Relaxed structures from a DFT study of an O vacancy holding one H in amorphous In-Ga-Zn oxide (In:Ga:Zn = 2:1:2)

They can include metastable forms and reference structures, such as a clean host or a free molecule. Learned potentials proposed many of the starting structures, and made any amorphous part.

A periodic cell (Ga14HIn28O90Zn28, charge +1), relaxed in r2SCAN:
161
Lattice="12.7584 0 0 0 12.7584 0 0 0 12.7584" pbc="T T T"
O 3.755 1.815 0.083
Zn 11.124 3.067 0.099
O 3.176 8.419 0.087
Zn 4.412 10.164 0.134
Zn 4.576 6.941 0.21
In 0.61 5.653 0.304
Ga 0.509 1.028 0.438
O 9.102 0.428 0.539
In 8.35 5.363 0.452
Zn 10.122 10.536 0.573
In 5.778 2.703 0.709
O 10.802 8.604 0.698
O 1.368 2.682 1.016
O 9.608 3.716 1.093
O 6.107 11 1.137
In 7.289 9.168 1.192
Zn 12.618 8.99 1.374
O 8.204 7.144 1.532
H 11.344 11.457 1.623
O 11.824 1.498 1.713
O 0.893 7.232 1.674
O 1.683 0.251 1.851
O 4.305 3.532 1.951
O 4.129 6.571 1.974
O 3.525 10.305 1.977
In 8.965 1.815 2.12
O 12.387 4.753 2.091
In 2.741 8.223 2.197
O 9.004 9.978 2.233
In 3.202 1.713 2.255
O 6.962 2.057 2.29
Ga 2.082 11.38 2.539
Zn 0.161 2.974 2.619
In 9.879 8.027 2.609
O 0.866 10.043 2.63
Ga 11.315 12.719 2.615
Zn 10.489 4.439 2.716
Ga 4.713 5.087 2.867
O 6.562 5.197 3.12
O 6.225 8.77 3.11
In 5.253 10.908 3.07
O 4.457 0.215 3.184
Zn 12.543 6.567 3.256
Zn 7.113 7.001 3.276
O 11.721 8.45 3.433
O 9.707 0.293 3.486
Zn 8.68 11.285 3.546
O 10.516 6.091 3.587
Zn 6.153 1.062 3.741
O 9.387 3.167 3.812
O 6.927 11.956 3.976
O 12.452 12.337 4.019
O 2.921 8.137 4.245
O 3.041 2.113 4.343
Zn 7.505 3.965 4.301
In 12.246 10.221 4.333
O 8.62 7.728 4.394
O 2.461 11.547 4.355
O 12.511 2.609 4.521
O 3.922 5.04 4.521
O 0.676 6.177 4.938
Ga 3.236 0.357 4.974
Zn 2.677 6.4 5.016
O 10.188 10.689 4.983
O 6.3 2.535 5.051
Zn 6.036 8.613 5.13
O 4.869 10.212 5.082
Ga 0.15 0.897 5.227
Ga 9.722 6.369 5.275
In 2.824 9.802 5.437
Zn 0.402 4.31 5.482
In 10.391 2.88 5.636
In 4.261 3.318 5.631
Zn 9.813 12.49 5.62
O 8.318 5.219 5.66
Zn 9.245 9.123 5.691
O 0.677 9.563 5.931
In 6.324 11.514 6.001
O 4.712 0.206 6.101
Zn 12.739 7.571 6.142
O 7.416 9.685 6.135
O 1.667 0.583 6.158
O 11.305 4.662 6.167
O 10.681 7.7 6.237
O 11.335 0.822 6.343
O 8.084 0.029 6.45
O 1.956 3.745 6.542
Zn 7.293 2.025 6.635
O 5.679 7.568 6.904
O 2.509 6.654 6.958
O 8.994 2.736 7.124
O 5.626 4.259 7.105
In 7.037 5.811 7.216
Zn 1.944 1.923 7.553
O 3.917 2.266 7.628
O 3.044 9.701 7.57
Ga 2.109 5.063 7.806
Ga 4.838 0.555 7.947
O 8.431 7.373 7.851
Zn 11.451 4.849 8.046
In 3.849 7.731 8.091
O 12.744 8.005 8.112
In 7.082 8.975 8.114
In 0.89 9.903 8.061
O 5.802 11.506 8.134
Ga 11.784 0.394 8.193
Zn 10.69 7.925 8.253
O 6.546 1.341 8.396
In 8.032 12.363 8.512
O 0.333 1.628 8.57
Ga 4.776 3.618 8.611
O 8.579 10.387 8.602
O 12.415 11.492 8.722
O 0.586 4.964 8.843
Zn 9.553 2.55 8.921
O 10.132 0.549 9.018
O 3.536 4.927 8.967
O 10.482 6.159 9.134
O 3.541 0.072 9.183
O 7.339 5.378 9.286
In 3.999 10.761 9.35
O 5.187 8.902 9.397
O 11.092 3.547 9.451
Zn 0.547 6.785 9.511
Ga 8.683 6.612 9.688
O 2.543 7.386 9.805
O 10.676 8.777 10.036
O 1.799 10.255 9.96
In 0.153 2.904 10.238
O 5.407 3.23 10.265
O 7.721 8.2 10.278
In 6.936 1.812 10.462
In 9.169 10.054 10.531
O 7.961 12.505 10.609
O 8.867 2.455 10.742
Zn 3.257 5.775 10.674
O 2.098 2.463 10.831
Zn 6.328 4.878 10.817
Zn 10.734 5.019 10.759
Ga 5.999 8.052 10.867
In 0.014 11.284 10.878
In 3.16 0.465 11.24
O 5.11 6.425 11.154
In 9.937 0.641 11.275
O 0.27 7.041 11.431
In 1.809 8.654 11.367
O 4.163 11.331 11.396
O 9.221 5.961 11.459
O 10.726 11.416 11.512
Zn 11.481 8.249 11.666
O 11.851 1.607 11.796
O 12.21 4.349 11.87
O 1.213 12.662 11.9
O 6.209 1.107 12.238
O 0.209 9.681 12.229
O 2.54 5.047 12.318
Ga 2.594 3.227 12.424
O 8.334 10.29 12.402
O 5.799 8.582 12.599
O 6.645 4.406 12.66
In 7.306 12.18 12.673

A periodic cell (Ga14HIn28O90Zn28, charge +1), relaxed in HSE06:
161
Lattice="12.7584 0 0 0 12.7584 0 0 0 12.7584" pbc="T T T"
O 3.761 1.812 0.072
Zn 11.143 3.066 0.122
O 3.166 8.426 0.089
Zn 4.41 10.176 0.142
Zn 4.582 6.966 0.214
In 0.609 5.657 0.297
Ga 0.523 1.02 0.448
In 8.363 5.362 0.434
O 9.1 0.447 0.534
Zn 10.12 10.528 0.565
In 5.791 2.707 0.707
O 10.812 8.612 0.703
O 1.383 2.666 1.03
O 9.606 3.721 1.099
O 6.117 11.011 1.137
In 7.286 9.179 1.187
Zn 12.631 8.99 1.372
O 8.217 7.142 1.511
H 11.348 11.468 1.622
O 11.845 1.493 1.711
O 0.899 7.229 1.673
O 1.714 0.243 1.843
O 4.315 3.52 1.939
O 4.128 6.563 1.971
O 3.528 10.29 1.993
In 8.954 1.828 2.118
O 12.386 4.75 2.085
In 3.226 1.699 2.248
In 2.752 8.205 2.196
O 8.992 9.974 2.226
O 6.959 2.044 2.285
Ga 2.092 11.376 2.545
Zn 0.174 2.975 2.62
In 9.878 8.039 2.6
O 0.843 10.076 2.625
Ga 11.307 12.729 2.616
Zn 10.487 4.449 2.722
Ga 4.702 5.076 2.864
O 6.542 5.197 3.14
O 6.224 8.769 3.096
In 5.259 10.909 3.067
O 4.463 0.204 3.175
Zn 7.114 7 3.235
Zn 12.542 6.572 3.26
O 11.712 8.461 3.436
O 9.699 0.306 3.469
Zn 8.683 11.298 3.533
O 10.503 6.106 3.584
Zn 6.152 1.06 3.746
O 9.388 3.172 3.816
O 6.922 11.946 3.989
O 12.435 12.341 4.021
O 2.894 8.146 4.239
O 3.083 2.107 4.334
Zn 7.499 3.978 4.324
In 12.245 10.229 4.321
O 8.608 7.744 4.375
O 2.467 11.55 4.359
O 12.511 2.603 4.521
O 3.897 5.023 4.505
O 0.672 6.189 4.948
Ga 3.241 0.359 4.976
Zn 2.678 6.406 5.026
O 10.186 10.696 4.969
O 6.304 2.533 5.069
Zn 6.053 8.631 5.127
O 4.866 10.209 5.071
Ga 0.141 0.895 5.226
Ga 9.693 6.396 5.26
In 2.821 9.806 5.426
Zn 0.405 4.315 5.494
In 10.399 2.886 5.625
In 4.27 3.325 5.63
Zn 9.819 12.481 5.644
O 8.305 5.246 5.673
Zn 9.239 9.135 5.679
O 0.671 9.586 5.924
In 6.313 11.504 6.004
O 4.71 0.188 6.104
O 1.666 0.6 6.139
Zn 12.713 7.595 6.129
O 11.32 4.634 6.176
O 10.66 7.705 6.233
O 7.412 9.69 6.153
O 11.341 0.812 6.351
O 1.959 3.75 6.548
O 8.081 12.755 6.471
Zn 7.315 1.981 6.633
O 5.682 7.58 6.924
O 2.56 6.639 6.973
O 9.014 2.709 7.101
O 5.588 4.301 7.105
In 7.025 5.82 7.229
Zn 1.939 1.934 7.539
O 3.932 2.259 7.612
O 3.036 9.714 7.556
Ga 2.119 5.061 7.816
Ga 4.841 0.551 7.945
O 8.42 7.375 7.86
Zn 11.466 4.845 8.052
In 3.849 7.768 8.087
O 12.741 8.03 8.105
In 7.082 8.963 8.121
In 0.892 9.912 8.053
O 5.79 11.507 8.132
Ga 11.791 0.389 8.201
Zn 10.688 7.914 8.259
O 6.55 1.325 8.402
In 8.001 12.343 8.527
O 0.337 1.62 8.58
Ga 4.774 3.61 8.605
O 8.547 10.382 8.634
O 12.434 11.492 8.731
O 0.584 4.996 8.823
Zn 9.578 2.526 8.906
O 10.14 0.532 9.02
O 3.497 4.856 9.01
O 10.469 6.15 9.126
O 3.56 0.076 9.2
O 7.33 5.388 9.284
O 5.181 8.918 9.401
In 3.995 10.772 9.36
O 11.107 3.536 9.452
Zn 0.565 6.803 9.498
Ga 8.678 6.608 9.69
O 2.56 7.392 9.803
O 1.801 10.242 9.95
O 10.649 8.762 10.05
O 5.438 3.225 10.243
In 0.133 2.865 10.261
O 7.708 8.19 10.282
In 6.944 1.806 10.462
In 9.164 10.043 10.54
O 7.953 12.508 10.613
O 8.868 2.432 10.719
Zn 10.741 5.013 10.746
Zn 3.258 5.774 10.678
Zn 6.321 4.878 10.818
O 2.066 2.442 10.86
Ga 5.991 8.057 10.865
In 0.013 11.278 10.878
In 3.141 0.463 11.245
O 5.11 6.432 11.16
In 9.934 0.634 11.269
O 0.286 7.047 11.429
In 1.817 8.655 11.361
O 4.13 11.334 11.401
O 9.222 5.948 11.451
O 10.725 11.414 11.497
Zn 11.496 8.255 11.665
O 11.84 1.601 11.802
O 12.208 4.351 11.879
O 1.199 12.657 11.898
O 6.233 1.122 12.244
O 0.218 9.678 12.211
O 2.523 5.035 12.32
Ga 2.589 3.219 12.433
O 8.328 10.301 12.398
O 5.801 8.596 12.595
O 6.663 4.402 12.663
In 7.316 12.193 12.679

A periodic cell (Ga14In28O91Zn28), relaxed in r2SCAN:
161
Lattice="12.7584 0 0 0 12.7584 0 0 0 12.7584" pbc="T T T"
O 3.708 1.763 0.141
O 3.178 8.381 0.076
Zn 4.409 10.123 0.125
Zn 4.581 6.904 0.218
Zn 11.249 2.976 0.325
In 0.609 5.59 0.335
Ga 0.185 0.228 0.355
O 9.067 0.425 0.513
In 8.31 5.347 0.469
Zn 10.216 10.64 0.564
In 5.764 2.639 0.715
O 10.8 8.612 0.701
O 9.559 3.76 1.09
O 6.098 10.986 1.124
In 7.324 9.184 1.173
O 11.701 11.857 1.24
Zn 12.618 9.008 1.339
O 1.541 2.922 1.383
O 8.197 7.158 1.521
O 1.576 0.186 1.706
O 0.886 7.23 1.651
O 11.423 1.873 2.008
O 4.127 6.529 1.976
O 3.507 10.294 1.957
In 9.024 1.837 2.115
O 4.412 3.447 2.058
O 12.3 4.822 2.094
O 6.999 1.948 2.24
In 2.726 8.193 2.185
O 9.049 10.005 2.227
In 3.107 1.734 2.287
Ga 2.05 11.364 2.506
In 9.877 8.036 2.599
O 0.9 9.968 2.643
Ga 11.324 0.148 2.695
Zn 0.159 3.055 2.698
Zn 10.418 4.448 2.725
Ga 4.728 5.054 2.88
O 6.577 5.203 3.134
O 6.226 8.786 3.085
In 5.233 10.903 3.051
O 4.4 0.207 3.177
Zn 12.515 6.556 3.234
Zn 7.091 7.015 3.245
O 9.668 0.254 3.528
O 11.703 8.429 3.471
Zn 8.648 11.292 3.524
O 10.46 6.092 3.618
Zn 6.123 1.056 3.7
O 9.329 3.182 3.863
O 6.892 11.941 3.977
O 12.47 12.372 4.031
O 2.968 8.088 4.226
Zn 7.487 3.958 4.327
In 12.237 10.237 4.295
O 2.426 11.531 4.328
O 2.983 2.072 4.389
O 8.575 7.762 4.388
O 3.921 5.011 4.53
O 12.518 2.612 4.598
O 0.666 6.148 4.916
Ga 3.219 0.32 4.986
O 6.272 2.509 5.04
Zn 2.665 6.367 5.011
O 10.211 10.685 4.999
Zn 6.05 8.606 5.114
O 4.86 10.193 5.061
Ga 0.161 0.902 5.279
Ga 9.642 6.401 5.271
In 2.82 9.765 5.384
Zn 0.409 4.3 5.532
In 10.39 2.89 5.644
In 4.232 3.282 5.636
Zn 9.798 12.49 5.606
O 8.285 5.226 5.686
Zn 9.244 9.148 5.684
O 0.677 9.5 5.862
In 6.303 11.495 6
O 4.689 0.17 6.111
Zn 12.661 7.528 6.081
O 7.406 9.671 6.147
O 1.663 0.525 6.209
O 11.334 4.624 6.242
O 10.63 7.692 6.244
O 11.323 0.81 6.354
O 8.07 12.754 6.456
Zn 7.275 1.994 6.623
O 1.962 3.699 6.572
O 5.687 7.542 6.91
O 2.53 6.599 6.954
O 8.975 2.714 7.121
O 5.625 4.215 7.105
In 7.018 5.78 7.249
O 3.059 9.649 7.517
Zn 1.933 1.874 7.603
O 3.905 2.225 7.644
Ga 2.112 5.027 7.828
O 8.431 7.33 7.893
Ga 4.819 0.514 7.961
In 0.901 9.797 7.965
Zn 11.485 4.764 8.119
In 3.848 7.689 8.091
O 12.724 7.919 8.066
In 7.075 8.935 8.119
O 5.776 11.47 8.136
Ga 11.77 0.326 8.173
Zn 10.67 7.839 8.262
O 6.527 1.308 8.382
In 8.023 12.322 8.513
O 0.332 1.524 8.635
Ga 4.781 3.573 8.61
O 8.556 10.343 8.621
O 12.379 11.377 8.563
Zn 9.546 2.507 8.907
O 0.598 4.916 8.862
O 10.127 0.51 9.008
O 3.549 4.884 8.974
O 3.52 0.042 9.203
O 10.48 6.074 9.178
O 7.319 5.34 9.315
In 3.962 10.723 9.341
O 5.177 8.867 9.401
O 11.106 3.447 9.519
Zn 0.515 6.734 9.506
Ga 8.683 6.551 9.722
O 2.533 7.307 9.798
O 1.776 10.114 9.871
O 10.705 8.726 10.035
O 5.398 3.193 10.266
O 7.719 8.153 10.309
In 0.101 2.719 10.364
In 6.917 1.772 10.452
In 9.165 9.979 10.541
O 7.919 12.494 10.596
O 8.847 2.42 10.718
Zn 3.236 5.695 10.688
In 12.685 11.066 10.678
Zn 6.295 4.839 10.841
Zn 10.713 4.904 10.831
Ga 5.988 8.02 10.875
O 2.035 2.369 10.959
O 5.091 6.399 11.157
In 3.113 0.415 11.284
In 9.905 0.604 11.274
O 10.693 11.371 11.34
O 0.242 6.942 11.433
In 1.802 8.565 11.353
O 4.117 11.274 11.389
O 9.227 5.927 11.484
Zn 11.45 8.145 11.69
O 1.168 12.41 11.69
O 12.205 4.213 11.938
O 11.846 1.414 11.976
O 6.138 1.061 12.204
O 0.192 9.592 12.165
O 2.52 4.985 12.317
O 8.37 10.307 12.414
Ga 2.494 3.16 12.558
O 5.807 8.558 12.607
O 6.598 4.385 12.685
In 7.296 12.18 12.678

A periodic cell (Ga14HIn28O90Zn28, charge -1), relaxed in r2SCAN:
161
Lattice="12.7584 0 0 0 12.7584 0 0 0 12.7584" pbc="T T T"
O 3.015 8.42 0.043
O 3.77 1.888 0.085
Zn 4.358 10.172 0.123
Zn 11.197 2.966 0.227
Zn 4.407 6.934 0.188
In 0.503 5.647 0.282
Ga 0.621 0.721 0.376
In 8.372 5.37 0.436
O 9.12 0.393 0.554
In 5.814 2.729 0.713
O 10.828 8.508 0.681
Zn 10.107 10.491 0.689
O 1.237 2.48 1.012
H 12.282 12.551 0.988
O 9.563 3.77 1.058
O 6.106 10.996 1.133
In 7.204 9.112 1.187
O 8.167 7.114 1.53
Zn 12.494 8.881 1.554
O 2.018 0.113 1.656
O 0.85 7.177 1.68
O 11.287 1.872 1.993
O 4.346 3.505 2.002
O 4.044 6.523 1.96
O 3.623 10.223 1.993
O 12.388 4.728 2.094
In 9.04 1.825 2.161
In 2.68 8.212 2.192
O 11.167 11.037 2.2
In 3.298 1.66 2.272
O 7.006 1.997 2.251
O 8.808 9.795 2.325
Ga 2.174 11.304 2.51
Ga 11.337 0.062 2.573
Zn 0.116 2.929 2.626
O 1.023 9.896 2.559
Zn 10.462 4.396 2.687
In 9.835 7.982 2.66
Ga 4.687 5.09 2.892
In 5.325 10.868 3.091
O 4.538 0.192 3.244
O 6.525 5.188 3.179
O 6.141 8.696 3.153
Zn 12.526 6.479 3.264
Zn 7.091 6.988 3.309
O 11.724 8.395 3.448
Zn 8.816 11.262 3.498
O 9.706 0.303 3.598
O 10.493 6.044 3.582
Zn 6.254 1.027 3.745
O 9.321 3.22 3.864
O 12.595 12.474 3.921
O 7 11.916 3.979
In 12.142 10.334 4.127
O 2.959 8.087 4.237
O 3.061 2.083 4.349
O 2.486 11.545 4.321
Zn 7.499 3.994 4.376
O 8.598 7.648 4.438
O 3.888 5.012 4.543
O 12.562 2.625 4.573
Ga 3.295 0.326 4.976
O 0.665 6.184 4.957
O 6.308 2.52 5.072
Zn 2.662 6.388 5.051
O 4.863 10.219 5.093
O 10.178 10.655 5.058
Ga 0.224 0.901 5.249
Zn 5.973 8.58 5.182
Ga 9.726 6.279 5.292
In 2.789 9.776 5.367
Zn 0.403 4.325 5.504
In 10.434 2.821 5.59
In 4.29 3.303 5.643
Zn 9.812 12.492 5.604
Zn 9.214 9.081 5.701
O 8.29 5.21 5.758
O 0.606 9.614 5.807
Zn 12.671 7.679 6.032
In 6.358 11.487 5.991
O 4.764 0.197 6.117
O 11.262 4.657 6.121
O 1.737 0.552 6.184
O 10.66 7.647 6.201
O 7.392 9.645 6.162
O 11.388 0.781 6.341
O 8.09 0.005 6.474
Zn 7.337 1.98 6.622
O 1.931 3.725 6.586
O 2.504 6.628 6.986
O 5.655 7.567 6.981
O 9.045 2.671 7.092
O 5.638 4.31 7.152
In 7.064 5.856 7.329
O 3.033 9.664 7.458
Zn 1.977 1.897 7.582
O 3.956 2.276 7.614
Ga 2.072 5.056 7.842
Ga 4.899 0.558 7.945
O 8.442 7.457 7.89
Zn 11.481 4.784 8.004
In 0.91 9.916 7.964
In 3.768 7.747 8.142
O 12.667 8.067 8.087
O 5.839 11.461 8.145
Ga 11.807 0.334 8.185
Zn 10.659 7.825 8.186
In 7.031 9.021 8.166
O 6.595 1.325 8.41
In 8.062 12.342 8.533
O 0.368 1.553 8.583
Ga 4.758 3.642 8.623
O 8.599 10.374 8.64
O 12.398 11.423 8.699
O 0.542 5.02 8.844
Zn 9.581 2.459 8.887
O 10.152 0.488 9.02
O 3.483 4.902 9.022
O 10.459 6.028 9.075
O 3.615 0.12 9.183
O 11.139 3.437 9.381
O 7.436 5.5 9.414
O 5.088 8.902 9.416
In 3.991 10.783 9.353
Zn 0.439 6.839 9.517
Ga 8.776 6.817 9.749
O 1.944 10.255 9.815
O 2.401 7.394 9.876
O 10.238 8.379 10.091
O 5.46 3.246 10.244
In 0.124 2.76 10.297
O 7.57 8.256 10.327
In 6.98 1.823 10.474
In 9.162 10.063 10.582
O 7.986 12.492 10.639
O 8.918 2.442 10.723
Zn 10.657 4.834 10.679
Zn 3.108 5.775 10.706
O 2.111 2.484 10.824
Zn 6.286 4.931 10.808
Ga 5.866 8.046 10.888
In 0.072 11.127 10.853
O 4.993 6.408 11.149
In 3.278 0.502 11.239
In 9.978 0.577 11.304
In 1.537 8.753 11.402
O 4.263 11.371 11.402
O 0.049 7.067 11.465
O 10.753 11.304 11.472
O 9.446 6.107 11.563
Zn 10.919 7.621 11.736
O 1.316 12.633 11.655
O 11.846 1.53 11.801
O 12.149 4.272 11.873
O 6.207 1.117 12.23
O 2.435 5.009 12.368
Ga 2.475 3.184 12.473
O 8.354 10.268 12.468
O 6.656 4.436 12.638
O 5.675 8.556 12.633
In 7.318 12.183 12.711

A periodic cell (Ga14HIn28O90Zn28, charge -1), relaxed in HSE06:
161
Lattice="12.7584 0 0 0 12.7584 0 0 0 12.7584" pbc="T T T"
O 3.002 8.435 0.043
O 3.767 1.878 0.077
Zn 4.363 10.186 0.134
Zn 11.194 2.959 0.234
Zn 4.412 6.967 0.193
In 0.509 5.644 0.278
Ga 0.638 0.698 0.405
In 8.39 5.374 0.415
O 9.103 0.405 0.554
In 5.836 2.742 0.719
O 10.828 8.515 0.68
Zn 10.108 10.49 0.683
O 1.233 2.459 1.022
H 12.281 12.544 0.998
O 9.56 3.782 1.062
O 6.116 11.003 1.138
In 7.205 9.122 1.181
O 8.175 7.111 1.511
Zn 12.496 8.87 1.557
O 2.039 0.107 1.665
O 0.849 7.171 1.677
O 11.275 1.868 1.999
O 4.354 3.496 1.984
O 4.032 6.52 1.955
O 3.629 10.216 2.004
O 12.39 4.728 2.095
In 9.039 1.835 2.161
In 2.672 8.209 2.184
O 11.152 11.055 2.204
In 3.331 1.643 2.264
O 7.014 2.01 2.261
O 8.805 9.791 2.314
Ga 2.185 11.298 2.516
Ga 11.318 0.07 2.594
Zn 0.109 2.926 2.626
O 1.021 9.906 2.55
Zn 10.462 4.405 2.69
In 9.83 7.991 2.65
Ga 4.671 5.083 2.884
O 6.15 8.698 3.142
In 5.333 10.866 3.091
O 4.552 0.182 3.233
O 6.5 5.192 3.196
Zn 12.525 6.479 3.27
Zn 7.093 6.986 3.272
O 11.713 8.404 3.442
Zn 8.816 11.261 3.492
O 9.69 0.315 3.604
O 10.482 6.059 3.579
Zn 6.261 1.024 3.748
O 9.326 3.226 3.866
O 12.582 12.471 3.927
O 6.996 11.905 3.994
In 12.134 10.339 4.114
O 2.933 8.09 4.223
O 3.107 2.078 4.336
O 2.496 11.549 4.321
Zn 7.496 4.002 4.383
O 8.589 7.661 4.421
O 3.865 4.989 4.526
O 12.552 2.616 4.577
Ga 3.301 0.33 4.977
O 0.662 6.197 4.969
O 10.174 10.658 5.044
O 6.318 2.518 5.089
Zn 2.665 6.391 5.054
O 4.863 10.215 5.081
Zn 5.992 8.597 5.183
Ga 0.21 0.894 5.252
Ga 9.703 6.302 5.279
In 2.784 9.776 5.343
Zn 0.398 4.33 5.516
In 10.439 2.832 5.58
In 4.31 3.307 5.637
Zn 9.809 12.489 5.614
Zn 9.209 9.089 5.691
O 8.281 5.231 5.767
O 0.598 9.637 5.796
Zn 12.654 7.709 6.022
In 6.346 11.479 5.998
O 4.763 0.184 6.117
O 11.268 4.64 6.127
O 1.736 0.57 6.164
O 10.645 7.651 6.199
O 7.39 9.652 6.181
O 11.392 0.761 6.351
O 8.083 12.735 6.493
Zn 7.358 1.947 6.626
O 1.921 3.729 6.595
O 2.579 6.605 6.994
O 5.669 7.577 7
O 9.07 2.644 7.076
O 5.608 4.345 7.154
In 7.059 5.859 7.341
O 3.021 9.659 7.414
Zn 1.965 1.91 7.565
O 3.967 2.274 7.591
Ga 2.084 5.058 7.845
Ga 4.9 0.56 7.941
O 8.442 7.452 7.897
Zn 11.489 4.79 8.007
In 0.929 9.93 7.959
In 3.772 7.792 8.131
O 12.671 8.101 8.08
O 5.818 11.471 8.145
Ga 11.809 0.31 8.193
Zn 10.664 7.826 8.191
In 7.04 9 8.171
O 6.597 1.315 8.415
In 8.042 12.332 8.546
O 0.364 1.533 8.59
Ga 4.752 3.632 8.615
O 8.562 10.374 8.673
O 12.417 11.411 8.717
O 0.536 5.079 8.8
Zn 9.612 2.444 8.88
O 10.152 0.466 9.019
O 3.438 4.821 9.062
O 10.46 6.036 9.077
O 3.639 0.136 9.204
O 11.16 3.438 9.387
O 7.435 5.507 9.413
O 5.094 8.918 9.416
In 4.016 10.807 9.376
Zn 0.457 6.868 9.504
Ga 8.779 6.811 9.751
O 1.998 10.252 9.784
O 2.422 7.397 9.869
O 10.227 8.386 10.094
O 5.488 3.246 10.22
In 0.093 2.691 10.323
O 7.565 8.241 10.328
In 6.978 1.816 10.473
In 9.152 10.055 10.593
O 7.966 12.493 10.642
O 8.91 2.413 10.699
Zn 10.707 4.857 10.675
Zn 3.112 5.77 10.706
Zn 6.281 4.931 10.807
O 2.069 2.45 10.853
Ga 5.863 8.048 10.883
In 0.057 11.087 10.873
In 3.236 0.495 11.241
O 4.993 6.415 11.155
In 9.956 0.566 11.302
In 1.557 8.766 11.375
O 4.249 11.393 11.419
O 0.064 7.065 11.467
O 10.734 11.302 11.464
O 9.462 6.108 11.56
Zn 10.938 7.636 11.727
O 1.289 12.612 11.666
O 11.806 1.514 11.803
O 12.158 4.261 11.888
O 6.238 1.144 12.247
O 2.419 4.988 12.367
Ga 2.462 3.167 12.483
O 8.342 10.278 12.464
O 6.678 4.438 12.637
O 5.68 8.571 12.624
In 7.316 12.194 12.715

A periodic cell (Ga14In28O91Zn28), relaxed in r2SCAN:
161
Lattice="12.7584 0 0 0 12.7584 0 0 0 12.7584" pbc="T T T"
O 3.738 1.777 0.149
O 3.127 8.385 0.074
Zn 4.392 10.114 0.143
Zn 4.526 6.894 0.232
Zn 11.216 2.918 0.253
In 0.594 5.559 0.324
Ga 0.134 0.361 0.497
O 9.078 0.43 0.486
In 8.365 5.328 0.469
Zn 10.21 10.61 0.556
In 5.763 2.64 0.679
O 10.778 8.598 0.713
O 9.584 3.66 1.092
O 6.099 10.991 1.139
In 7.31 9.176 1.172
O 11.713 11.76 1.235
Zn 12.601 9.02 1.315
O 1.626 2.969 1.389
O 8.188 7.136 1.516
O 0.857 7.207 1.633
O 1.622 0.207 1.8
O 11.797 1.633 1.783
O 4.09 6.525 1.992
O 3.523 10.288 1.976
In 8.949 1.792 2.103
O 4.463 3.444 2.08
O 12.301 4.764 2.09
O 6.939 1.828 2.184
In 2.679 8.207 2.186
O 9.026 9.996 2.238
In 3.145 1.741 2.309
Ga 2.07 11.358 2.536
In 9.865 8.035 2.595
O 0.932 9.938 2.625
Ga 11.314 0.05 2.683
Zn 0.209 3.013 2.659
Zn 10.44 4.408 2.712
Ga 4.741 5.066 2.881
O 6.233 8.774 3.1
In 5.252 10.868 3.072
O 4.395 0.177 3.241
O 6.589 5.193 3.164
Zn 12.506 6.549 3.215
Zn 7.102 7.009 3.253
O 11.706 8.421 3.438
O 9.68 0.271 3.494
O 10.465 6.069 3.568
Zn 8.647 11.258 3.566
Zn 6.119 1.031 3.718
O 9.331 3.144 3.827
O 6.897 11.933 4.005
O 12.455 12.31 4.038
O 2.945 8.101 4.222
In 12.258 10.187 4.302
O 3.055 2.084 4.422
Zn 7.503 3.99 4.396
O 8.599 7.73 4.38
O 2.414 11.515 4.369
O 12.504 2.567 4.545
O 3.94 5.045 4.538
O 0.655 6.15 4.897
Ga 3.239 0.309 4.991
O 6.294 2.494 5.044
Zn 2.65 6.376 4.987
O 10.208 10.661 4.981
Zn 6.066 8.588 5.142
O 4.866 10.175 5.08
Ga 0.159 0.862 5.247
Ga 9.687 6.369 5.237
In 2.828 9.753 5.417
Zn 0.385 4.295 5.462
In 10.393 2.832 5.615
In 4.295 3.328 5.619
Zn 9.817 12.436 5.638
O 8.323 5.233 5.726
Zn 9.261 9.104 5.709
O 0.678 9.49 5.9
In 6.309 11.461 6.031
Zn 12.721 7.532 6.126
O 7.444 9.66 6.104
O 4.667 0.105 6.201
O 1.667 0.56 6.19
O 11.321 4.583 6.181
O 10.684 7.657 6.184
O 11.334 0.784 6.343
O 8.082 12.743 6.448
O 1.941 3.762 6.528
Zn 7.298 1.937 6.614
O 2.446 6.681 6.925
O 5.702 7.57 6.957
O 8.979 2.693 7.094
O 5.718 4.266 7.096
In 7.114 5.868 7.325
Zn 1.866 1.99 7.506
O 3.051 9.662 7.541
O 3.88 2.341 7.634
Ga 2.084 5.089 7.79
O 8.483 7.465 7.906
Ga 4.726 0.676 7.954
In 0.918 9.82 8.018
Zn 11.487 4.703 8.062
In 3.827 7.671 8.1
O 12.649 7.985 8.134
In 7.048 9.066 8.144
Ga 11.782 0.321 8.176
Zn 10.616 7.793 8.189
O 5.975 11.133 8.167
O 6.49 1.209 8.353
In 8.054 12.256 8.497
O 0.351 1.523 8.61
Ga 4.809 3.695 8.579
O 8.75 10.332 8.556
O 12.402 11.395 8.629
O 0.594 4.906 8.832
Zn 9.549 2.494 8.882
O 3.58 5.017 8.889
O 10.124 0.502 8.975
O 10.505 6.003 9.103
O 3.611 0.029 9.231
O 7.415 5.52 9.393
In 4.015 10.711 9.359
O 11.123 3.403 9.485
Zn 0.416 6.706 9.515
O 5.025 8.811 9.474
Ga 8.807 6.778 9.815
O 2.44 7.295 9.779
O 1.805 10.171 9.922
O 10.288 8.344 10.143
O 5.455 3.25 10.203
O 7.592 8.28 10.292
In 6.899 1.744 10.403
In 0.113 2.688 10.357
In 9.126 10.002 10.541
O 7.921 12.448 10.579
O 8.819 2.396 10.674
Zn 3.216 5.718 10.663
Zn 6.376 4.876 10.835
Zn 10.72 4.879 10.763
In 12.751 11.167 10.767
O 2.065 2.356 10.946
Ga 5.908 8.009 10.9
In 9.893 0.57 11.224
O 5.065 6.362 11.192
In 3.127 0.402 11.332
In 1.756 8.546 11.337
O 10.694 11.324 11.295
O 0.183 6.911 11.441
O 4.135 11.288 11.417
O 9.323 5.959 11.533
Zn 11.364 8.067 11.702
O 11.799 1.392 11.86
O 12.209 4.175 11.917
O 1.175 12.479 11.854
O 0.109 9.546 12.1
O 6.129 1.054 12.156
O 2.514 4.988 12.284
O 8.365 10.318 12.434
Ga 2.52 3.166 12.539
O 5.765 8.543 12.645
O 6.666 4.355 12.667
In 7.284 12.183 12.682
